Relaxed structures: Pnnm FeSe2(001) on R-3m Sr3V2O8(01-12)

3 cells of FeSe2(001) on 2 of Sr3V2O8(01-12), with [010] along [2-1-10]; the film is strained by +4.0% and −2.9% in the plane and −0.8% along its normal. The learned potential PET-MAD placed the film on the substrate, for up to three pairs of terminations. DFT then relaxed up to 6 Å on each side of the interface, with the rest of the substrate held and the rest of the film rigid, and the same atoms of each slab alone.

The interface (39 Fe, 80 O, 78 Se, 30 Sr and 20 V atoms), relaxed in r2SCAN+rVV10:
247
Lattice="5.5787 0 0 0 14.8892 0 0 0 57.6" pbc="T T F"
O 2.357 3.592 6.502
O 2.357 11.036 6.502
Sr 0.085 2.872 7.15
Sr 0.085 10.316 7.15
O 2.166 6.242 7.272
O 2.166 13.687 7.272
V 2.667 4.714 7.727
V 2.667 12.159 7.727
O 4.34 4.606 8.278
O 4.34 12.051 8.278
O 4.301 1.289 8.544
O 4.301 8.733 8.544
O 1.394 1.445 8.662
O 1.394 8.89 8.662
Sr 0.251 6.611 8.856
Sr 0.251 14.056 8.856
O 1.555 4.329 9.02
O 1.555 11.774 9.02
V 2.867 1.159 9.477
V 2.867 8.603 9.477
O 2.736 7.092 10.254
O 2.736 14.536 10.254
Sr 0.032 2.866 10.501
Sr 0.032 10.311 10.501
O 2.986 2.357 10.7
O 2.986 9.801 10.7
O 5.513 5.377 11.041
O 5.513 12.822 11.041
Sr 2.804 4.875 11.284
Sr 2.804 12.32 11.284
O 0.037 0.682 11.515
O 0.037 8.126 11.515
V 0 6.603 12.241
V 0 14.047 12.241
O 1.395 3.368 12.899
O 4.183 3.368 12.899
O 1.395 10.813 12.899
O 4.183 10.813 12.899
Sr 2.789 1.174 13.06
Sr 2.789 8.618 13.06
O 1.395 6.424 13.22
O 4.183 6.424 13.22
O 1.395 13.869 13.22
O 4.183 13.869 13.22
V 0 3.189 13.879
V 0 10.634 13.879
O 0 1.658 14.614
O 0 9.102 14.614
Sr 2.789 4.953 14.819
Sr 2.789 12.397 14.819
O 0 4.414 15.079
O 0 11.859 15.079
O 2.789 0.024 15.397
O 2.789 7.469 15.397
Sr 0 6.93 15.656
Sr 0 14.374 15.656
O 2.789 2.78 15.862
O 2.789 10.225 15.862
V 2.789 1.248 16.597
V 2.789 8.693 16.597
O 1.394 5.458 17.255
O 4.185 5.458 17.255
O 1.394 12.903 17.255
O 4.185 12.903 17.255
Sr 0 3.264 17.416
Sr 0 10.709 17.416
O 1.394 1.07 17.576
O 4.185 1.07 17.576
O 1.394 8.514 17.576
O 4.185 8.514 17.576
V 2.789 5.28 18.235
V 2.789 12.724 18.235
O 2.789 3.748 18.97
O 2.789 11.193 18.97
Sr 0 7.043 19.175
Sr 0 14.488 19.175
O 2.789 6.504 19.434
O 2.789 13.949 19.434
O 0 2.114 19.753
O 0 9.559 19.753
Sr 2.789 1.576 20.012
Sr 2.789 9.02 20.012
O 0 4.87 20.217
O 0 12.315 20.217
V 0 3.339 20.952
V 0 10.783 20.952
O 1.395 0.104 21.611
O 4.183 0.104 21.611
O 1.395 7.549 21.611
O 4.183 7.549 21.611
Sr 2.789 5.354 21.771
Sr 2.789 12.799 21.771
O 1.395 3.16 21.932
O 4.183 3.16 21.932
O 1.395 10.605 21.932
O 4.183 10.605 21.932
V 0 7.37 22.59
V 0 14.815 22.59
O 0.001 5.799 23.213
O 5.565 13.268 23.265
Sr 2.835 1.643 23.621
Sr 2.77 9.089 23.591
O 0.009 1.134 23.823
O 5.543 8.551 23.839
O 2.695 4.12 24.107
O 2.917 11.583 24.075
Sr 0.056 3.667 24.216
Sr 5.558 11.083 24.268
O 2.856 6.876 24.478
O 2.673 14.319 24.464
V 2.864 12.828 25.25
V 2.687 5.388 25.273
O 1.202 5.285 26.116
O 1.41 9.319 26.112
O 4.144 9.746 26.113
O 1.429 12.583 26.115
Sr 0.228 14.796 26.104
O 4.108 1.746 26.196
O 1.42 2.141 26.22
O 4.085 5.197 26.204
Sr 5.321 7.4 26.235
O 4.303 12.779 26.165
V 2.797 9.369 27.149
V 2.753 1.763 27.288
Sr 5.376 3.603 27.39
Sr 0.122 11.194 27.502
O 3.229 7.949 27.968
O 2.384 0.291 28.083
O 3.136 3.014 28.396
O 2.411 10.509 28.369
Se 4.904 0.237 29.706
Se 0.674 8.078 29.711
Fe 2.758 9.105 29.829
Se 0.72 13.114 29.789
Fe 2.786 14.191 29.825
Se 4.881 5.181 29.866
Se 0.757 3.135 30.02
Fe 2.839 4.076 30.001
Se 4.86 10.028 29.974
Se 3.52 12.664 31.522
Se 2.086 0.586 31.582
Fe 0.019 1.646 31.603
Se 3.542 2.705 31.649
Se 2.084 5.607 31.603
Fe 5.577 6.636 31.559
Se 3.493 7.686 31.554
Se 2.075 10.52 31.562
Fe 0.017 11.595 31.589
Se 4.872 0.221 33.342
Se 4.869 5.22 33.343
Se 0.725 8.059 33.329
Fe 2.801 9.117 33.341
Se 0.735 13 33.337
Fe 2.798 14.064 33.33
Se 0.736 3.071 33.368
Fe 2.806 4.138 33.364
Se 4.866 10.186 33.351
Se 2.082 0.602 35.113
Fe 0.011 1.662 35.115
Se 3.521 2.724 35.115
Se 2.082 5.565 35.113
Fe 0.011 6.625 35.115
Se 3.521 7.688 35.115
Se 2.082 10.528 35.113
Fe 0.011 11.588 35.115
Se 3.521 12.651 35.115
Se 4.873 0.238 36.886
Se 0.728 3.084 36.885
Fe 2.798 4.144 36.887
Se 4.873 5.201 36.886
Se 0.728 8.047 36.885
Fe 2.798 9.107 36.887
Se 4.873 10.164 36.886
Se 0.728 13.01 36.885
Fe 2.798 14.07 36.887
Se 2.082 0.602 38.656
Fe 0.011 1.662 38.658
Se 3.521 2.724 38.659
Se 2.082 5.565 38.656
Fe 0.011 6.625 38.658
Se 3.521 7.688 38.659
Se 2.082 10.528 38.656
Fe 0.011 11.588 38.658
Se 3.521 12.651 38.659
Se 4.873 0.238 40.429
Se 0.728 3.084 40.428
Fe 2.798 4.144 40.43
Se 4.873 5.201 40.429
Se 0.728 8.047 40.428
Fe 2.798 9.107 40.43
Se 4.873 10.164 40.429
Se 0.728 13.01 40.428
Fe 2.798 14.07 40.43
Se 2.082 0.602 42.2
Fe 0.011 1.662 42.202
Se 3.521 2.724 42.202
Se 2.082 5.565 42.2
Fe 0.011 6.625 42.202
Se 3.521 7.688 42.202
Se 2.082 10.528 42.2
Fe 0.011 11.588 42.202
Se 3.521 12.651 42.202
Se 4.873 0.238 43.972
Se 0.728 3.084 43.972
Fe 2.798 4.144 43.974
Se 4.873 5.201 43.972
Se 0.728 8.047 43.972
Fe 2.798 9.107 43.974
Se 4.873 10.164 43.972
Se 0.728 13.01 43.972
Fe 2.798 14.07 43.974
Se 2.082 0.602 45.743
Fe 0.011 1.662 45.745
Se 3.521 2.724 45.745
Se 2.082 5.565 45.743
Fe 0.011 6.625 45.745
Se 3.521 7.688 45.745
Se 2.082 10.528 45.743
Fe 0.011 11.588 45.745
Se 3.521 12.651 45.745
Se 4.873 0.242 47.516
Se 0.729 3.078 47.518
Fe 2.801 4.143 47.506
Se 4.873 5.205 47.516
Se 0.729 8.041 47.518
Fe 2.801 9.106 47.506
Se 4.873 10.168 47.516
Se 0.729 13.004 47.518
Fe 2.801 14.069 47.506
Se 2.052 0.629 49.233
Se 3.549 2.69 49.23
Se 2.052 5.592 49.233
Se 3.549 7.653 49.23
Se 2.052 10.555 49.233
Se 3.549 12.616 49.23
Fe 0.012 1.659 49.304
Fe 0.012 6.622 49.304
Fe 0.012 11.585 49.304
Fe 2.8 4.139 50.746
Fe 2.8 9.102 50.746
Fe 2.8 14.065 50.746
Se 4.816 0.169 51.065
Se 0.78 3.151 51.075
Se 4.816 5.132 51.065
Se 0.78 8.114 51.075
Se 4.816 10.095 51.065
Se 0.78 13.077 51.075

The strained slab of Pnnm FeSe2(001) alone (39 Fe and 78 Se atoms), relaxed in r2SCAN+rVV10:
117
Lattice="5.5787 0 0 0 14.8892 0 0 0 34.56" pbc="T T F"
Se 4.835 0.155 6.583
Se 0.763 3.108 6.583
Se 4.834 5.118 6.583
Se 0.764 8.071 6.583
Se 4.835 10.081 6.583
Se 0.764 13.034 6.583
Fe 2.799 4.113 6.94
Fe 2.799 9.076 6.94
Fe 2.799 14.039 6.94
Fe 0.01 1.631 8.389
Fe 0.01 6.594 8.389
Fe 0.01 11.557 8.389
Se 2.051 0.577 8.477
Se 3.547 2.686 8.477
Se 2.051 5.54 8.477
Se 3.547 7.649 8.477
Se 2.051 10.503 8.477
Se 3.547 12.612 8.477
Se 4.87 0.217 10.183
Se 0.728 3.046 10.183
Fe 2.799 4.113 10.221
Se 4.87 5.181 10.183
Se 0.728 8.009 10.183
Fe 2.799 9.076 10.221
Se 4.87 10.144 10.183
Se 0.728 12.972 10.183
Fe 2.799 14.039 10.221
Se 2.08 0.572 11.964
Fe 0.009 1.632 11.965
Se 3.519 2.694 11.966
Se 2.08 5.535 11.964
Fe 0.009 6.595 11.965
Se 3.519 7.657 11.966
Se 2.08 10.498 11.964
Fe 0.009 11.558 11.965
Se 3.519 12.62 11.966
Se 4.872 0.208 13.736
Se 0.726 3.053 13.736
Fe 2.796 4.114 13.738
Se 4.872 5.171 13.736
Se 0.726 8.016 13.736
Fe 2.796 9.077 13.738
Se 4.872 10.134 13.736
Se 0.726 12.979 13.736
Fe 2.796 14.04 13.738
Se 2.08 0.572 15.507
Fe 0.009 1.632 15.509
Se 3.519 2.694 15.509
Se 2.08 5.535 15.507
Fe 0.009 6.595 15.509
Se 3.519 7.657 15.509
Se 2.08 10.498 15.507
Fe 0.009 11.558 15.509
Se 3.519 12.62 15.509
Se 4.872 0.208 17.28
Se 0.726 3.053 17.279
Fe 2.796 4.114 17.281
Se 4.872 5.171 17.28
Se 0.726 8.016 17.279
Fe 2.796 9.077 17.281
Se 4.872 10.134 17.28
Se 0.726 12.979 17.279
Fe 2.796 14.04 17.281
Se 2.08 0.572 19.05
Fe 0.009 1.632 19.052
Se 3.519 2.694 19.053
Se 2.08 5.535 19.05
Fe 0.009 6.595 19.052
Se 3.519 7.657 19.053
Se 2.08 10.498 19.05
Fe 0.009 11.558 19.052
Se 3.519 12.62 19.053
Se 4.872 0.208 20.823
Se 0.726 3.053 20.822
Fe 2.796 4.114 20.824
Se 4.872 5.171 20.823
Se 0.726 8.016 20.822
Fe 2.796 9.077 20.824
Se 4.872 10.134 20.823
Se 0.726 12.979 20.822
Fe 2.796 14.04 20.824
Se 2.08 0.572 22.594
Fe 0.009 1.632 22.596
Se 3.519 2.694 22.596
Se 2.08 5.535 22.594
Fe 0.009 6.595 22.596
Se 3.519 7.657 22.596
Se 2.08 10.498 22.594
Fe 0.009 11.558 22.596
Se 3.519 12.62 22.596
Se 4.872 0.212 24.366
Se 0.727 3.048 24.368
Fe 2.799 4.112 24.357
Se 4.872 5.175 24.366
Se 0.727 8.011 24.368
Fe 2.799 9.075 24.357
Se 4.872 10.138 24.366
Se 0.727 12.974 24.368
Fe 2.799 14.038 24.357
Se 2.05 0.599 26.084
Se 3.547 2.66 26.081
Se 2.05 5.562 26.084
Se 3.547 7.623 26.081
Se 2.05 10.525 26.084
Se 3.547 12.586 26.081
Fe 0.01 1.629 26.155
Fe 0.01 6.592 26.155
Fe 0.01 11.555 26.155
Fe 2.799 4.109 27.596
Fe 2.799 9.072 27.596
Fe 2.799 14.035 27.596
Se 4.814 0.139 27.916
Se 0.778 3.12 27.925
Se 4.814 5.102 27.916
Se 0.778 8.083 27.925
Se 4.814 10.065 27.916
Se 0.778 13.046 27.925
